Relaxed structures from a DFT study of B on Si's site at the C core of the basal 30° Shockley partial in SiC (P63mc)

They can include metastable forms and reference structures, such as a clean host or a free molecule. Learned potentials proposed many of the starting structures, and made any amorphous part.

The defect in the dipole's cell (BC448Si447, charge +1), relaxed in r2SCAN:
896
Lattice="19.1785 -20.1684 -0.681 18.2296 20.1684 0.7312 0 0 12.3107" pbc="T T T"
Si 20.821 -2.199 0.128
C 15.399 -0.331 0.073
C 17.269 -17.957 0.195
Si 20.829 -17.33 0.201
C 20.898 -5.353 0.239
Si 19.108 -4.729 0.224
C 19.054 -2.834 0.151
C 24.433 -2.8 0.182
Si 15.5 -2.22 0.18
Si 26.21 -2.137 0.196
C 15.551 -15.433 0.287
C 20.885 -15.441 0.253
Si 19.11 -14.808 0.262
C 19.14 -12.913 0.292
C 24.502 -12.932 0.318
Si 15.584 -12.288 0.324
Si 20.924 -12.288 0.293
C 15.592 -10.402 0.323
C 20.932 -10.398 0.303
Si 17.369 -9.772 0.301
Si 22.714 -9.763 0.324
C 17.362 -7.879 0.281
C 22.706 -7.862 0.317
Si 15.584 -7.262 0.294
Si 20.919 -7.244 0.282
C 15.564 -5.375 0.264
Si 13.788 -4.758 0.304
Si 24.474 -4.697 0.277
C 13.744 -2.862 0.257
Si 10.203 -2.359 0.326
C 13.804 -12.901 0.363
C 10.256 -10.386 0.425
C 26.287 -10.408 0.386
Si 12.036 -9.774 0.373
C 12.032 -7.889 0.352
Si 10.252 -7.288 0.415
Si 26.285 -7.213 0.393
C 10.248 -5.408 0.418
C 26.281 -5.301 0.359
Si 28.07 -9.772 0.453
C 28.066 -7.859 0.478
Si 8.471 -4.796 0.503
Si 29.895 -4.7 0.545
C 31.673 -5.352 0.599
C 8.473 -2.916 0.555
C 29.94 -2.802 0.605
C 3.218 -2.842 0.675
Si 4.989 -2.215 0.664
Si 31.753 -2.192 0.693
C 5.071 -0.321 0.77
C 31.881 -0.297 0.84
Si 3.318 0.317 0.788
Si 35.42 0.321 0.843
B 8.262 0.413 0.824
Si 30.143 0.345 0.912
C 3.422 2.205 0.882
Si 7.024 2.778 0.947
C 8.801 1.964 0.992
C 30.202 2.243 1.026
Si 33.738 2.846 0.964
C 7.09 4.672 1.004
Si 5.298 5.334 0.971
Si 7.11 7.857 1.044
Si 28.48 2.973 1.142
Si 10.688 5.281 1.125
Si 32.016 5.376 1.069
C 10.686 7.198 1.126
C 28.49 4.83 1.162
Si 26.709 5.422 1.239
C 26.707 7.301 1.231
Si 12.469 7.847 1.206
Si 28.486 7.906 1.171
C 12.462 9.747 1.217
Si 24.924 10.401 1.228
C 24.927 12.285 1.224
C 24.998 2.254 1.314
C 12.49 4.671 1.253
C 23.182 4.755 1.32
Si 16.078 5.35 1.325
Si 21.404 5.374 1.34
C 16.051 7.244 1.283
C 21.383 7.266 1.308
Si 17.828 7.876 1.304
Si 23.153 7.898 1.284
C 17.817 9.765 1.293
C 23.148 9.779 1.266
Si 14.246 10.387 1.263
Si 19.595 10.4 1.293
C 14.252 12.288 1.284
C 19.602 12.294 1.302
Si 12.471 12.921 1.25
Si 17.825 12.915 1.311
Si 23.156 12.912 1.272
C 17.852 14.805 1.344
C 23.174 14.799 1.305
Si 16.079 15.438 1.343
Si 21.407 15.433 1.343
Si 25.075 0.353 1.435
C 14.334 2.186 1.415
C 19.706 2.216 1.424
Si 12.518 2.78 1.358
Si 17.919 2.838 1.422
Si 23.224 2.866 1.369
C 17.864 4.726 1.355
C 16.132 17.334 1.405
Si 17.921 17.964 1.423
C 23.343 -0.297 1.523
Si 19.81 0.321 1.529
C 18.004 19.86 1.502
C 18.061 -0.322 1.567
Si 14.455 0.298 1.583
C 19.929 -17.958 1.726
Si 18.163 -17.328 1.743
C 16.395 -2.846 1.72
C 21.731 -2.822 1.69
Si 18.154 -2.211 1.678
Si 23.503 -2.181 1.686
C 12.643 -0.357 1.66
C 18.214 -15.438 1.796
Si 16.444 -14.804 1.825
Si 21.786 -14.811 1.802
C 21.817 -12.915 1.83
Si 18.25 -12.289 1.835
C 18.259 -10.401 1.839
Si 20.038 -9.767 1.838
C 14.693 -7.878 1.842
C 20.031 -7.871 1.823
Si 18.249 -7.253 1.813
C 18.227 -5.364 1.775
C 23.582 -5.335 1.818
Si 16.445 -4.74 1.785
Si 21.784 -4.718 1.772
C 27.207 -2.722 1.815
Si 12.828 -2.237 1.784
C 16.47 -12.911 1.854
Si 12.923 -12.274 1.913
Si 23.604 -12.294 1.853
C 12.926 -10.394 1.904
C 23.609 -10.398 1.87
Si 14.702 -9.771 1.864
Si 25.393 -9.762 1.915
C 25.388 -7.85 1.921
Si 12.913 -7.266 1.879
Si 23.598 -7.231 1.86
C 12.892 -5.374 1.858
Si 11.113 -4.758 1.939
Si 27.191 -4.655 1.904
C 11.058 -2.814 1.926
Si 9.363 -9.773 1.973
C 9.36 -7.893 1.959
Si 7.585 -7.276 2.024
Si 28.965 -7.226 2.035
C 7.593 -5.398 2.049
C 28.976 -5.32 2.052
Si 5.834 -4.744 2.111
Si 7.649 -2.219 2.115
Si 29.052 -2.16 2.145
Si 32.58 -4.723 2.163
C 5.873 -2.846 2.173
C 32.632 -2.826 2.231
Si 2.343 -2.207 2.225
C 7.801 -0.305 2.168
Si 34.431 -2.201 2.271
C 2.419 -0.312 2.305
Si 0.664 0.32 2.324
Si 5.981 0.301 2.313
Si 27.636 0.551 2.348
C 34.522 -0.306 2.371
Si 32.762 0.33 2.405
Si 4.328 2.828 2.442
C 29.275 -0.293 2.456
C 6.107 2.181 2.462
C 32.845 2.22 2.498
C 4.388 4.716 2.494
Si 9.758 2.695 2.623
Si 31.092 2.862 2.567
C 9.781 4.621 2.623
C 31.124 4.752 2.615
Si 7.997 5.304 2.566
C 8.006 7.214 2.588
C 27.62 2.371 2.705
Si 29.369 5.42 2.694
C 29.375 7.299 2.702
Si 9.79 7.844 2.654
C 9.786 9.749 2.681
Si 11.568 10.389 2.747
Si 25.852 2.919 2.823
C 25.827 4.794 2.797
Si 13.393 5.324 2.797
Si 24.054 5.399 2.843
C 13.373 7.224 2.759
C 18.72 7.256 2.849
C 24.042 7.285 2.82
Si 15.153 7.864 2.81
Si 20.493 7.886 2.845
Si 25.816 7.906 2.776
C 15.142 9.756 2.807
C 20.485 9.772 2.83
C 25.814 9.782 2.758
Si 16.924 10.394 2.83
Si 22.26 10.405 2.81
C 11.569 12.297 2.774
C 16.931 12.29 2.845
C 22.267 12.295 2.813
Si 15.151 12.914 2.833
Si 20.493 12.916 2.842
C 11.598 2.128 2.891
C 22.356 2.231 2.927
Si 15.239 2.824 2.945
Si 20.578 2.849 2.949
C 15.189 4.71 2.863
C 20.527 4.737 2.891
Si 18.746 5.362 2.887
C 15.178 14.807 2.866
C 20.516 14.803 2.875
Si 18.747 15.436 2.893
C 26.055 -0.246 2.988
Si 22.448 0.336 3.043
C 17.036 2.205 2.969
C 18.794 17.331 2.953
C 15.399 -0.336 3.114
C 20.701 -0.311 3.087
Si 17.151 0.311 3.078
C 19.052 -2.834 3.231
Si 15.493 -2.224 3.244
Si 20.818 -2.199 3.208
C 17.269 -17.956 3.273
Si 20.829 -17.33 3.279
C 20.885 -15.441 3.331
Si 19.11 -14.808 3.34
C 15.563 -5.375 3.338
C 20.897 -5.354 3.318
Si 19.107 -4.729 3.302
C 13.738 -2.865 3.312
C 24.449 -2.788 3.259
Si 26.238 -2.117 3.279
Si 11.78 0.257 3.276
C 15.552 -15.433 3.364
C 13.805 -12.901 3.441
C 19.139 -12.912 3.369
C 24.497 -12.923 3.395
Si 15.584 -12.288 3.4
Si 20.923 -12.288 3.371
C 15.592 -10.402 3.397
C 20.931 -10.398 3.38
Si 12.035 -9.773 3.449
Si 17.369 -9.772 3.377
Si 22.713 -9.764 3.402
C 12.03 -7.887 3.428
C 17.362 -7.878 3.357
C 22.706 -7.863 3.395
Si 15.584 -7.262 3.371
Si 20.919 -7.245 3.36
C 26.283 -5.301 3.435
Si 13.785 -4.758 3.374
Si 24.48 -4.69 3.354
C 10.255 -10.385 3.504
C 26.287 -10.406 3.464
Si 28.07 -9.771 3.53
Si 10.25 -7.283 3.482
Si 26.286 -7.213 3.469
C 10.242 -5.405 3.485
C 28.067 -7.859 3.555
Si 8.469 -4.776 3.582
Si 29.893 -4.701 3.628
C 8.462 -2.89 3.641
Si 10.218 -2.304 3.586
C 31.672 -5.352 3.678
C 3.217 -2.842 3.747
C 29.936 -2.804 3.695
Si 4.992 -2.22 3.733
Si 31.749 -2.187 3.778
C 5.07 -0.326 3.822
Si 8.575 0.282 3.847
C 31.861 -0.293 3.937
Si 3.317 0.316 3.852
Si 35.422 0.322 3.921
Si 30.103 0.353 4.007
C 3.42 2.204 3.959
Si 7.025 2.81 4.037
Si 33.738 2.847 4.041
Si 5.294 5.347 4.049
C 10.205 -0.497 4.145
C 8.801 2.143 4.104
C 30.205 2.242 4.11
C 7.077 4.696 4.083
Si 32.017 5.376 4.147
Si 7.109 7.859 4.121
Si 28.474 2.929 4.229
C 28.485 4.806 4.244
Si 10.695 5.287 4.196
C 10.687 7.202 4.2
Si 28.486 7.909 4.249
C 12.5 4.683 4.326
Si 26.712 5.417 4.318
C 26.708 7.298 4.309
Si 12.47 7.848 4.282
C 12.463 9.748 4.294
C 23.148 9.78 4.343
Si 14.247 10.388 4.34
Si 24.924 10.402 4.305
C 24.927 12.286 4.301
Si 12.471 12.921 4.328
Si 23.156 12.912 4.348
C 24.998 2.263 4.388
Si 12.536 2.795 4.42
Si 23.225 2.867 4.444
C 17.863 4.725 4.433
C 23.181 4.756 4.397
Si 16.076 5.348 4.402
Si 21.404 5.375 4.417
C 16.05 7.244 4.36
C 21.383 7.267 4.386
Si 17.827 7.876 4.381
Si 23.153 7.899 4.361
C 17.816 9.765 4.371
Si 19.595 10.4 4.371
C 14.252 12.289 4.362
C 19.603 12.293 4.38
Si 17.826 12.915 4.389
C 17.852 14.805 4.422
C 23.173 14.797 4.378
Si 16.08 15.438 4.421
Si 21.406 15.432 4.418
Si 25.114 0.371 4.496
C 14.355 2.19 4.487
C 19.704 2.216 4.502
Si 17.917 2.836 4.5
C 16.133 17.333 4.483
Si 17.921 17.964 4.502
C 18.042 -0.321 4.644
C 23.364 -0.288 4.583
Si 14.537 0.298 4.646
Si 19.8 0.32 4.607
C 18.004 19.86 4.583
C 12.844 -0.368 4.722
C 19.931 -17.959 4.805
Si 18.164 -17.329 4.821
Si 21.786 -4.717 4.848
C 16.383 -2.843 4.796
C 21.736 -2.82 4.765
Si 18.146 -2.21 4.754
Si 23.508 -2.174 4.758
C 18.214 -15.439 4.874
Si 16.444 -14.805 4.903
Si 21.785 -14.809 4.88
C 16.469 -12.911 4.932
C 21.815 -12.913 4.908
Si 18.25 -12.289 4.913
Si 23.604 -12.292 4.932
C 18.259 -10.401 4.916
C 23.609 -10.397 4.949
Si 14.707 -9.777 4.942
Si 20.038 -9.768 4.916
C 14.705 -7.892 4.92
C 20.029 -7.871 4.901
Si 18.247 -7.253 4.891
Si 23.599 -7.231 4.937
C 12.926 -5.416 4.934
C 18.223 -5.364 4.852
C 23.584 -5.335 4.892
Si 16.439 -4.739 4.862
C 27.198 -2.732 4.897
Si 12.873 -2.261 4.861
Si 12.923 -12.273 4.989
C 12.927 -10.393 4.981
Si 25.394 -9.761 4.993
C 9.363 -7.885 5.037
C 25.389 -7.849 4.998
Si 12.93 -7.286 4.955
Si 11.154 -4.835 5.008
Si 27.189 -4.659 4.982
C 11.164 -3.004 4.999
Si 9.364 -9.768 5.051
Si 7.587 -7.272 5.1
Si 28.965 -7.227 5.113
C 7.59 -5.395 5.125
C 28.973 -5.324 5.131
Si 5.826 -4.752 5.189
Si 32.582 -4.724 5.24
Si 7.595 -2.243 5.208
Si 29.023 -2.148 5.224
C 5.841 -2.865 5.253
C 32.638 -2.829 5.307
Si 2.352 -2.208 5.304
Si 34.434 -2.201 5.348
C 7.612 -0.352 5.314
C 2.437 -0.312 5.387
C 34.53 -0.306 5.447
Si 0.673 0.319 5.404
Si 5.925 0.308 5.392
C 29.163 -0.262 5.517
Si 32.775 0.331 5.475
C 6.095 2.191 5.537
Si 4.326 2.835 5.519
C 32.848 2.221 5.576
Si 31.096 2.864 5.641
C 4.385 4.722 5.571
Si 8 5.312 5.642
Si 9.796 2.743 5.693
C 9.794 4.65 5.707
C 31.126 4.754 5.691
C 8.006 7.22 5.666
Si 9.791 7.845 5.732
C 27.591 2.374 5.778
Si 29.371 5.423 5.763
C 13.372 7.226 5.838
C 29.376 7.3 5.777
C 9.787 9.75 5.759
C 25.815 9.784 5.835
Si 11.569 10.39 5.824
C 10.243 -0.512 5.896
C 11.637 2.153 5.948
Si 25.837 2.93 5.898
C 15.188 4.712 5.944
C 25.821 4.8 5.876
Si 13.393 5.326 5.877
Si 24.051 5.402 5.921
C 18.72 7.256 5.926
C 24.041 7.288 5.898
Si 15.152 7.865 5.888
Si 20.493 7.886 5.923
Si 25.817 7.907 5.853
C 15.142 9.757 5.885
C 20.485 9.772 5.908
Si 16.924 10.394 5.908
Si 22.261 10.405 5.888
C 11.569 12.297 5.852
C 16.931 12.29 5.923
C 22.268 12.295 5.891
Si 15.152 12.914 5.911
Si 20.494 12.916 5.92
C 15.179 14.806 5.944
C 25.948 -0.284 6.045
C 22.36 2.231 6.004
Si 15.239 2.824 6.022
Si 20.58 2.848 6.026
C 20.527 4.737 5.968
Si 18.746 5.362 5.964
C 20.518 14.804 5.953
Si 18.748 15.437 5.971
C 18.798 17.332 6.031
Si 22.46 0.336 6.11
Si 27.59 0.555 6.141
C 17.036 2.206 6.051
C 15.4 -0.331 6.222
C 20.708 -0.311 6.159
Si 11.873 0.267 6.175
Si 17.151 0.312 6.174
C 19.054 -2.834 6.304
C 24.433 -2.8 6.338
Si 15.497 -2.22 6.332
Si 20.821 -2.199 6.282
C 17.27 -17.957 6.352
Si 20.832 -17.331 6.357
C 15.551 -15.434 6.442
C 20.886 -15.442 6.409
Si 19.111 -14.808 6.418
C 19.14 -12.913 6.447
Si 20.924 -12.289 6.449
C 17.362 -7.879 6.436
Si 15.584 -7.262 6.449
Si 20.919 -7.244 6.437
C 15.564 -5.376 6.418
C 20.898 -5.353 6.394
Si 19.108 -4.729 6.378
Si 24.474 -4.697 6.432
C 13.745 -2.865 6.409
Si 26.21 -2.137 6.351
C 13.804 -12.901 6.519
C 24.5 -12.927 6.472
Si 15.584 -12.288 6.48
C 15.592 -10.403 6.478
C 20.932 -10.398 6.458
C 26.288 -10.406 6.542
Si 12.036 -9.774 6.528
Si 17.369 -9.772 6.456
Si 22.714 -9.762 6.48
C 12.032 -7.89 6.506
C 22.706 -7.862 6.472
Si 26.285 -7.213 6.548
C 26.281 -5.301 6.514
Si 13.786 -4.759 6.454
Si 10.248 -2.317 6.471
C 10.255 -10.386 6.581
Si 28.071 -9.772 6.609
C 28.067 -7.859 6.634
Si 10.253 -7.285 6.568
C 10.249 -5.41 6.569
Si 8.478 -4.78 6.653
Si 29.895 -4.7 6.7
C 8.486 -2.899 6.698
C 31.673 -5.352 6.755
C 3.221 -2.842 6.831
C 29.94 -2.802 6.761
Si 4.996 -2.219 6.818
Si 31.753 -2.192 6.848
Si 8.671 0.251 6.769
C 5.08 -0.325 6.929
Si 3.327 0.315 6.949
C 31.881 -0.297 6.996
Si 35.422 0.321 7.001
C 3.424 2.204 7.038
Si 30.143 0.345 7.067
Si 7.047 2.791 7.101
Si 33.738 2.846 7.119
Si 5.3 5.34 7.125
C 8.848 2.114 7.153
C 30.202 2.244 7.181
C 7.088 4.684 7.157
Si 32.016 5.375 7.225
Si 7.11 7.86 7.199
Si 28.48 2.973 7.297
C 28.49 4.83 7.318
Si 10.697 5.296 7.281
C 10.688 7.207 7.283
Si 28.486 7.907 7.327
C 12.497 4.683 7.41
Si 26.709 5.423 7.395
C 16.05 7.245 7.438
C 26.707 7.301 7.386
Si 12.471 7.851 7.362
Si 23.153 7.899 7.439
C 12.464 9.75 7.373
C 17.817 9.765 7.449
C 23.149 9.781 7.422
Si 14.247 10.388 7.418
Si 19.595 10.4 7.449
Si 24.925 10.403 7.383
C 14.252 12.289 7.44
C 24.929 12.288 7.379
Si 12.471 12.921 7.406
Si 23.157 12.911 7.428
C 24.998 2.254 7.469
Si 12.531 2.792 7.494
Si 23.224 2.866 7.524
C 17.864 4.726 7.511
C 23.182 4.755 7.476
Si 16.077 5.35 7.48
Si 21.404 5.374 7.496
C 21.383 7.267 7.464
Si 17.827 7.877 7.459
C 19.603 12.294 7.458
Si 17.826 12.915 7.467
C 17.853 14.805 7.5
C 23.174 14.795 7.461
Si 16.08 15.438 7.499
Si 21.408 15.432 7.498
Si 25.074 0.353 7.59
C 14.344 2.19 7.569
C 19.706 2.216 7.579
Si 17.92 2.838 7.577
C 16.134 17.334 7.561
Si 17.923 17.964 7.581
C 18.062 -0.322 7.719
C 23.343 -0.297 7.678
Si 14.47 0.301 7.731
Si 19.811 0.322 7.683
C 18.008 19.859 7.663
C 21.731 -2.822 7.845
Si 18.156 -2.21 7.831
Si 23.503 -2.181 7.841
C 12.685 -0.355 7.808
C 19.932 -17.96 7.883
Si 18.166 -17.329 7.899
C 18.227 -5.365 7.93
Si 16.446 -4.741 7.938
Si 21.784 -4.718 7.927
C 16.398 -2.847 7.872
Si 12.842 -2.238 7.937
C 18.215 -15.44 7.952
Si 16.445 -14.805 7.981
Si 21.79 -14.814 7.957
C 16.47 -12.912 8.01
C 21.818 -12.916 7.986
Si 18.251 -12.29 7.99
Si 23.605 -12.294 8.009
C 18.26 -10.401 7.994
C 23.61 -10.398 8.026
Si 14.703 -9.772 8.02
Si 20.039 -9.768 7.993
C 14.695 -7.88 7.998
C 20.031 -7.872 7.978
Si 12.916 -7.27 8.032
Si 18.249 -7.254 7.968
Si 23.598 -7.231 8.016
C 12.898 -5.381 8.012
C 23.582 -5.335 7.973
C 27.207 -2.722 7.971
Si 12.923 -12.274 8.068
C 12.927 -10.395 8.059
Si 9.363 -9.771 8.129
Si 25.393 -9.762 8.071
C 9.362 -7.89 8.116
C 25.388 -7.85 8.076
Si 11.121 -4.767 8.084
Si 27.191 -4.655 8.059
C 11.078 -2.84 8.073
Si 7.588 -7.272 8.179
Si 28.965 -7.226 8.191
C 7.599 -5.391 8.206
C 28.975 -5.32 8.208
Si 5.836 -4.747 8.266
Si 32.58 -4.723 8.318
C 5.877 -2.853 8.33
Si 7.658 -2.254 8.284
Si 29.052 -2.16 8.301
C 32.632 -2.826 8.386
Si 2.352 -2.207 8.383
Si 34.431 -2.201 8.427
C 7.836 -0.365 8.403
C 2.437 -0.313 8.471
C 34.522 -0.306 8.527
Si 0.674 0.319 8.485
Si 6.035 0.293 8.456
Si 27.636 0.551 8.503
C 29.274 -0.293 8.612
Si 32.762 0.33 8.561
C 6.126 2.177 8.609
Si 4.341 2.822 8.592
C 4.393 4.713 8.648
C 32.845 2.22 8.653
Si 31.092 2.862 8.722
Si 7.999 5.307 8.719
C 8.006 7.217 8.744
Si 9.782 2.726 8.771
C 9.789 4.638 8.785
C 31.124 4.752 8.77
Si 29.369 5.42 8.849
Si 9.791 7.843 8.813
C 9.787 9.749 8.838
C 27.62 2.371 8.86
C 13.372 7.227 8.917
C 29.375 7.299 8.858
Si 25.817 7.906 8.931
C 25.815 9.783 8.913
Si 11.568 10.389 8.903
C 11.569 12.297 8.929
C 11.614 2.138 9.034
Si 25.852 2.92 8.979
C 15.188 4.713 9.02
C 20.526 4.737 9.046
C 25.827 4.794 8.952
Si 13.393 5.328 8.954
Si 18.745 5.362 9.043
Si 24.054 5.399 8.998
C 18.72 7.256 9.004
C 24.042 7.285 8.975
Si 15.153 7.865 8.966
Si 20.493 7.886 9.001
C 15.142 9.757 8.963
C 20.485 9.772 8.986
Si 16.924 10.394 8.986
Si 22.261 10.405 8.966
C 16.931 12.291 9
C 22.268 12.295 8.97
Si 15.151 12.914 8.989
Si 20.494 12.916 8.998
C 15.178 14.807 9.021
C 20.518 14.804 9.032
Si 18.749 15.437 9.049
C 26.055 -0.246 9.144
C 17.038 2.206 9.126
C 22.356 2.231 9.083
Si 15.242 2.827 9.098
Si 20.578 2.849 9.104
C 18.799 17.331 9.11
C 20.701 -0.311 9.243
Si 17.161 0.312 9.233
Si 22.448 0.336 9.198
C 15.413 -0.335 9.268
C 17.27 -17.957 9.428
Si 20.835 -17.334 9.432
C 19.052 -2.834 9.386
C 24.449 -2.787 9.414
Si 15.505 -2.224 9.397
Si 20.818 -2.199 9.363
Si 26.237 -2.117 9.435
Si 11.841 0.272 9.375
C 15.552 -15.433 9.519
C 20.888 -15.444 9.486
Si 19.112 -14.809 9.495
C 19.141 -12.914 9.525
Si 20.924 -12.29 9.526
C 20.932 -10.399 9.536
Si 17.37 -9.773 9.533
C 17.363 -7.879 9.512
Si 15.586 -7.264 9.526
Si 20.919 -7.245 9.516
C 15.566 -5.377 9.493
C 20.897 -5.354 9.473
Si 13.791 -4.763 9.526
Si 19.107 -4.729 9.457
Si 24.48 -4.69 9.509
C 13.754 -2.871 9.463
C 13.805 -12.902 9.596
C 24.499 -12.927 9.55
Si 15.584 -12.288 9.556
C 15.592 -10.403 9.553
C 26.288 -10.408 9.62
Si 12.036 -9.774 9.604
Si 22.714 -9.764 9.558
C 12.032 -7.888 9.585
C 22.706 -7.864 9.551
Si 10.253 -7.284 9.64
Si 26.285 -7.213 9.625
C 10.248 -5.398 9.646
C 26.283 -5.301 9.59
C 10.255 -10.385 9.659
Si 28.07 -9.772 9.686
C 28.067 -7.859 9.711
Si 8.469 -4.783 9.749
Si 10.226 -2.357 9.685
C 31.672 -5.353 9.833
Si 29.893 -4.701 9.783
C 8.467 -2.897 9.823
C 3.229 -2.839 9.905
C 29.936 -2.804 9.85
Si 5.01 -2.219 9.891
Si 31.748 -2.188 9.933
C 5.133 -0.325 9.991
Si 3.35 0.314 10.016
C 31.86 -0.293 10.091
Si 8.606 0.268 10.071
Si 35.423 0.321 10.076
C 3.431 2.201 10.112
C 10.284 -0.537 10.221
Si 30.102 0.353 10.162
C 8.823 2.126 10.242
Si 7.033 2.8 10.183
Si 33.738 2.846 10.196
C 7.083 4.687 10.236
Si 5.297 5.341 10.203
C 30.205 2.241 10.265
Si 32.017 5.375 10.302
Si 7.11 7.857 10.278
Si 28.474 2.929 10.384
C 28.485 4.806 10.399
Si 10.689 5.277 10.364
C 10.685 7.195 10.363
Si 12.469 7.846 10.441
Si 28.486 7.908 10.404
C 24.998 2.263 10.543
C 12.497 4.68 10.487
Si 26.712 5.417 10.473
C 16.05 7.244 10.516
C 21.383 7.267 10.541
C 26.708 7.298 10.464
Si 17.827 7.876 10.537
Si 23.153 7.899 10.516
C 12.462 9.747 10.451
C 17.816 9.765 10.526
C 23.149 9.78 10.499
Si 14.246 10.387 10.496
Si 19.595 10.4 10.527
Si 24.925 10.402 10.459
C 14.252 12.288 10.517
C 19.603 12.294 10.536
C 24.929 12.287 10.455
Si 12.471 12.921 10.483
Si 17.826 12.915 10.545
Si 23.157 12.913 10.504
C 23.177 14.8 10.537
C 14.355 2.192 10.645
Si 12.533 2.795 10.569
Si 23.225 2.867 10.599
C 17.863 4.725 10.589
C 23.181 4.756 10.552
Si 16.076 5.349 10.559
Si 21.405 5.375 10.573
C 17.853 14.805 10.577
Si 16.08 15.438 10.576
Si 21.411 15.434 10.575
C 16.134 17.333 10.638
C 23.364 -0.288 10.739
Si 25.114 0.371 10.651
C 19.704 2.216 10.659
Si 17.917 2.837 10.656
Si 17.922 17.964 10.657
C 18.005 19.859 10.738
C 18.044 -0.32 10.803
Si 14.566 0.306 10.8
Si 19.801 0.321 10.764
C 21.735 -2.82 10.92
Si 18.149 -2.209 10.911
Si 23.508 -2.174 10.914
C 12.874 -0.369 10.851
C 19.933 -17.96 10.959
Si 18.165 -17.329 10.976
C 18.215 -15.439 11.029
Si 21.786 -14.81 11.035
Si 18.248 -7.253 11.046
C 18.224 -5.364 11.008
C 23.584 -5.335 11.047
Si 16.441 -4.739 11.018
Si 21.786 -4.717 11.004
C 16.386 -2.843 10.954
Si 12.903 -2.267 11.006
Si 16.445 -14.805 11.058
C 16.469 -12.911 11.088
C 21.817 -12.914 11.064
Si 12.923 -12.273 11.145
Si 18.251 -12.29 11.068
Si 23.605 -12.295 11.087
C 12.928 -10.393 11.137
C 18.259 -10.401 11.072
C 23.61 -10.399 11.104
Si 14.707 -9.778 11.097
Si 20.038 -9.768 11.071
Si 25.394 -9.762 11.149
C 14.706 -7.892 11.075
C 20.03 -7.872 11.056
Si 12.932 -7.29 11.111
Si 23.599 -7.231 11.092
C 12.932 -5.416 11.092
Si 27.189 -4.659 11.137
C 11.181 -2.994 11.143
C 27.198 -2.732 11.052
Si 9.364 -9.769 11.206
C 9.364 -7.885 11.193
C 25.388 -7.85 11.154
Si 11.162 -4.848 11.176
Si 7.585 -7.278 11.257
Si 28.965 -7.228 11.269
C 7.589 -5.401 11.285
C 28.973 -5.324 11.286
Si 5.83 -4.747 11.347
Si 32.582 -4.724 11.395
C 5.857 -2.851 11.417
Si 7.613 -2.214 11.406
Si 29.023 -2.148 11.379
C 32.637 -2.829 11.462
Si 2.353 -2.207 11.458
Si 34.433 -2.201 11.503
C 2.442 -0.312 11.537
C 34.528 -0.306 11.601
Si 0.675 0.319 11.556
Si 5.976 0.313 11.581
Si 32.774 0.331 11.629
C 10.459 -0.701 11.689
C 7.756 -0.296 11.666
C 29.162 -0.262 11.672
C 6.097 2.192 11.688
C 32.848 2.221 11.73
Si 4.326 2.833 11.671
C 4.387 4.718 11.726
Si 31.096 2.864 11.796
C 31.126 4.753 11.847
Si 8 5.3 11.799
C 8.006 7.211 11.823
C 27.591 2.374 11.933
Si 9.753 2.682 11.861
C 9.782 4.61 11.874
Si 29.371 5.423 11.918
C 29.376 7.3 11.932
Si 9.79 7.842 11.89
C 9.786 9.748 11.915
C 25.821 4.8 12.031
Si 13.391 5.322 12.035
C 13.371 7.222 11.995
Si 15.152 7.864 12.044
Si 25.817 7.907 12.008
C 15.141 9.756 12.041
C 25.815 9.784 11.991
Si 11.568 10.388 11.98
Si 22.261 10.405 12.043
C 11.568 12.296 12.007
C 22.268 12.296 12.046
C 11.612 2.138 12.104
Si 25.837 2.93 12.053
C 15.187 4.711 12.101
C 20.528 4.737 12.124
Si 18.747 5.362 12.12
Si 24.051 5.402 12.076
C 18.721 7.256 12.082
C 24.041 7.287 12.053
Si 20.493 7.886 12.078
C 20.485 9.772 12.063
Si 16.924 10.393 12.063
C 16.93 12.29 12.078
Si 15.151 12.913 12.066
Si 20.494 12.917 12.075
C 15.178 14.805 12.098
C 20.518 14.805 12.108
Si 18.749 15.437 12.126
C 25.948 -0.284 12.2
C 17.034 2.206 12.208
C 22.36 2.231 12.16
Si 15.237 2.826 12.182
Si 20.58 2.848 12.182
C 18.799 17.332 12.185
C 20.709 -0.311 12.316
Si 11.918 0.283 12.321
Si 17.153 0.312 12.334
Si 22.46 0.336 12.266
Si 27.591 0.555 12.296
